Relaxed surfaces of CaRhGe (P4/nmm)

Miller indices refer to the conventional cell with roughly a = 4.2 Å, c = 6.8 Å. A slab's termination, or an adsorbate's site, needn't be the most stable one. Unless it was free, the lattice is the bulk crystal's, which may come from another functional.

A (001) slab (4 Ca, 4 Ge and 4 Rh atoms), relaxed in r2SCAN:
12
Lattice="4.1863 0 0 0 4.1863 0 0 0 26.3965" pbc="T T F"
Ca 1.047 1.047 7.524
Ge 3.14 3.14 8.365
Rh 3.14 1.047 9.731
Rh 1.047 3.14 9.731
Ge 1.047 1.047 11.113
Ca 3.14 3.14 11.986
Ca 1.047 1.047 14.41
Ge 3.14 3.14 15.284
Rh 3.14 1.047 16.665
Rh 1.047 3.14 16.665
Ge 1.047 1.047 18.032
Ca 3.14 3.14 18.872

A (001) slab with H added as an adsorbate (16 Ca, 16 Ge, 1 H and 16 Rh atoms), relaxed in r2SCAN with the first 24 atoms held:
49
Lattice="8.3726 0 0 0 8.3726 0 0 0 26.3965" pbc="T T F"
Ca 1.047 1.047 6.274
Ca 5.233 1.047 6.274
Ca 1.047 5.233 6.274
Ca 5.233 5.233 6.274
Ge 3.14 3.14 7.115
Ge 7.326 3.14 7.115
Ge 3.14 7.326 7.115
Ge 7.326 7.326 7.115
Rh 3.14 1.047 8.481
Rh 7.326 1.047 8.481
Rh 1.047 3.14 8.481
Rh 5.233 3.14 8.481
Rh 3.14 5.233 8.481
Rh 7.326 5.233 8.481
Rh 1.047 7.326 8.481
Rh 5.233 7.326 8.481
Ge 1.047 1.047 9.863
Ge 5.233 1.047 9.863
Ge 1.047 5.233 9.863
Ge 5.233 5.233 9.863
Ca 3.14 3.14 10.736
Ca 7.326 3.14 10.736
Ca 3.14 7.326 10.736
Ca 7.326 7.326 10.736
Ca 1.05 1.047 13.179
Ca 5.23 1.047 13.179
Ca 1.056 5.233 13.192
Ca 5.223 5.233 13.192
Ge 3.14 3.167 14.074
Ge 7.326 3.169 14.059
Ge 3.14 7.299 14.074
Ge 7.326 7.297 14.059
Rh 3.14 1.047 15.401
Rh 7.326 1.047 15.363
Rh 1.05 3.157 15.446
Rh 5.229 3.157 15.446
Rh 1.05 7.309 15.446
Rh 5.229 7.309 15.446
Rh 3.14 5.233 15.496
Rh 7.326 5.233 15.473
Ge 1.016 1.047 16.715
Ge 5.263 1.047 16.715
Ge 1.076 5.233 16.848
Ge 5.203 5.233 16.848
Ca 7.326 3.149 17.618
Ca 7.326 7.317 17.618
Ca 3.14 2.922 17.843
Ca 3.14 7.543 17.843
H 3.14 1.047 19.151

A (001) slab with H added as an adsorbate (16 Ca, 16 Ge, 1 H and 16 Rh atoms), relaxed in r2SCAN with the first 24 atoms held:
49
Lattice="8.3726 0 0 0 8.3726 0 0 0 26.3965" pbc="T T F"
Ca 1.047 1.047 6.274
Ca 5.233 1.047 6.274
Ca 1.047 5.233 6.274
Ca 5.233 5.233 6.274
Ge 3.14 3.14 7.115
Ge 7.326 3.14 7.115
Ge 3.14 7.326 7.115
Ge 7.326 7.326 7.115
Rh 3.14 1.047 8.481
Rh 7.326 1.047 8.481
Rh 1.047 3.14 8.481
Rh 5.233 3.14 8.481
Rh 3.14 5.233 8.481
Rh 7.326 5.233 8.481
Rh 1.047 7.326 8.481
Rh 5.233 7.326 8.481
Ge 1.047 1.047 9.863
Ge 5.233 1.047 9.863
Ge 1.047 5.233 9.863
Ge 5.233 5.233 9.863
Ca 3.14 3.14 10.736
Ca 7.326 3.14 10.736
Ca 3.14 7.326 10.736
Ca 7.326 7.326 10.736
Ca 1.045 1.045 13.186
Ca 5.238 1.052 13.188
Ca 1.052 5.238 13.188
Ca 5.23 5.23 13.21
Ge 3.155 3.155 14.086
Ge 7.313 3.153 14.068
Ge 3.153 7.313 14.068
Ge 7.309 7.309 14.074
Rh 3.161 1.047 15.43
Rh 7.295 1.047 15.421
Rh 1.047 3.161 15.43
Rh 1.047 7.295 15.421
Rh 5.236 3.14 15.491
Rh 3.14 5.236 15.491
Rh 7.329 5.227 15.476
Rh 5.227 7.329 15.476
Ge 1.035 1.035 16.654
Ge 5.233 1.059 16.843
Ge 1.059 5.233 16.843
Ge 5.227 5.227 16.835
Ca 7.321 7.321 17.636
Ca 7.412 3.125 17.715
Ca 3.125 7.412 17.715
Ca 3.078 3.078 17.823
H 1.889 1.889 19.271

A (001) slab with CH3 added as an adsorbate (1 C, 16 Ca, 16 Ge, 3 H and 16 Rh atoms), relaxed in r2SCAN with the first 24 atoms held:
52
Lattice="8.3726 0 0 0 8.3726 0 0 0 26.3965" pbc="T T F"
Ca 1.047 1.047 6.274
Ca 5.233 1.047 6.274
Ca 1.047 5.233 6.274
Ca 5.233 5.233 6.274
Ge 3.14 3.14 7.115
Ge 7.326 3.14 7.115
Ge 3.14 7.326 7.115
Ge 7.326 7.326 7.115
Rh 3.14 1.047 8.481
Rh 7.326 1.047 8.481
Rh 1.047 3.14 8.481
Rh 5.233 3.14 8.481
Rh 3.14 5.233 8.481
Rh 7.326 5.233 8.481
Rh 1.047 7.326 8.481
Rh 5.233 7.326 8.481
Ge 1.047 1.047 9.863
Ge 5.233 1.047 9.863
Ge 1.047 5.233 9.863
Ge 5.233 5.233 9.863
Ca 3.14 3.14 10.736
Ca 7.326 3.14 10.736
Ca 3.14 7.326 10.736
Ca 7.326 7.326 10.736
Ca 1.055 1.047 13.191
Ca 5.226 1.047 13.191
Ca 1.051 5.233 13.177
Ca 5.23 5.233 13.178
Ge 3.14 3.112 14.078
Ge 7.327 3.107 14.066
Ge 3.14 7.354 14.081
Ge 7.327 7.358 14.06
Rh 3.14 5.232 15.401
Rh 7.327 5.234 15.356
Rh 1.051 7.346 15.449
Rh 5.23 7.346 15.448
Rh 3.14 1.048 15.508
Rh 7.326 1.045 15.48
Rh 1.053 3.121 15.451
Rh 5.228 3.121 15.451
Ge 1.011 5.234 16.71
Ge 5.27 5.234 16.708
Ge 1.081 1.046 16.862
Ge 5.199 1.046 16.862
Ca 7.326 3.128 17.614
Ca 7.326 7.337 17.617
Ca 3.14 3.384 17.861
Ca 3.141 7.073 17.859
C 3.153 5.155 19.72
H 2.263 4.623 20.102
H 4.026 4.576 20.076
H 3.191 6.047 20.371

A (001) slab with CH3 added as an adsorbate (1 C, 16 Ca, 16 Ge, 3 H and 16 Rh atoms), relaxed in r2SCAN with the first 24 atoms held:
52
Lattice="8.3726 0 0 0 8.3726 0 0 0 26.3965" pbc="T T F"
Ca 1.047 1.047 6.274
Ca 5.233 1.047 6.274
Ca 1.047 5.233 6.274
Ca 5.233 5.233 6.274
Ge 3.14 3.14 7.115
Ge 7.326 3.14 7.115
Ge 3.14 7.326 7.115
Ge 7.326 7.326 7.115
Rh 3.14 1.047 8.481
Rh 7.326 1.047 8.481
Rh 1.047 3.14 8.481
Rh 5.233 3.14 8.481
Rh 3.14 5.233 8.481
Rh 7.326 5.233 8.481
Rh 1.047 7.326 8.481
Rh 5.233 7.326 8.481
Ge 1.047 1.047 9.863
Ge 5.233 1.047 9.863
Ge 1.047 5.233 9.863
Ge 5.233 5.233 9.863
Ca 3.14 3.14 10.736
Ca 7.326 3.14 10.736
Ca 3.14 7.326 10.736
Ca 7.326 7.326 10.736
Ca 1.048 1.051 13.186
Ca 5.227 1.051 13.185
Ca 1.048 5.229 13.186
Ca 5.227 5.229 13.185
Ge 7.324 7.326 14.049
Ge 3.137 3.14 14.072
Ge 7.324 3.14 14.079
Ge 3.136 7.326 14.079
Rh 7.324 1.042 15.43
Rh 7.324 5.237 15.43
Rh 1.039 7.326 15.432
Rh 5.235 7.326 15.428
Rh 3.136 1.052 15.454
Rh 1.049 3.14 15.455
Rh 5.224 3.14 15.453
Rh 3.136 5.227 15.454
Ge 1.04 1.045 16.789
Ge 5.232 1.043 16.784
Ge 1.04 5.235 16.789
Ge 5.232 5.237 16.784
Ca 7.322 7.326 17.63
Ca 7.317 3.14 17.658
Ca 3.137 7.326 17.658
Ca 3.145 3.14 17.921
C 3.244 3.14 20.362
H 2.751 2.267 20.816
H 4.262 3.14 20.778
H 2.751 4.012 20.816
